Relaxed crystal structures

LaLuO3 (R3c), relaxed in PBE0:
{"group": "R3c", "cell": {"a": 5.925, "c": 14.9}, "sites": [["La", "6a", 0, 0, 0.285], ["Lu", "6a", 0, 0, 0.0114], ["O", "18b", 0.0674, 0.3573, 0.079]]}

LaLuO3 (P3m1), relaxed in r2SCAN:
{"group": "P3m1", "cell": {"a": 3.763, "c": 5.95}, "sites": [["La", "1b", "1/3", "2/3", 0.25], ["Lu", "1c", "2/3", "1/3", 0.7582], ["O", "1a", 0, 0, 1.0222], ["O", "1b", "1/3", "2/3", 0.6981], ["O", "1c", "2/3", "1/3", 0.3975]]}
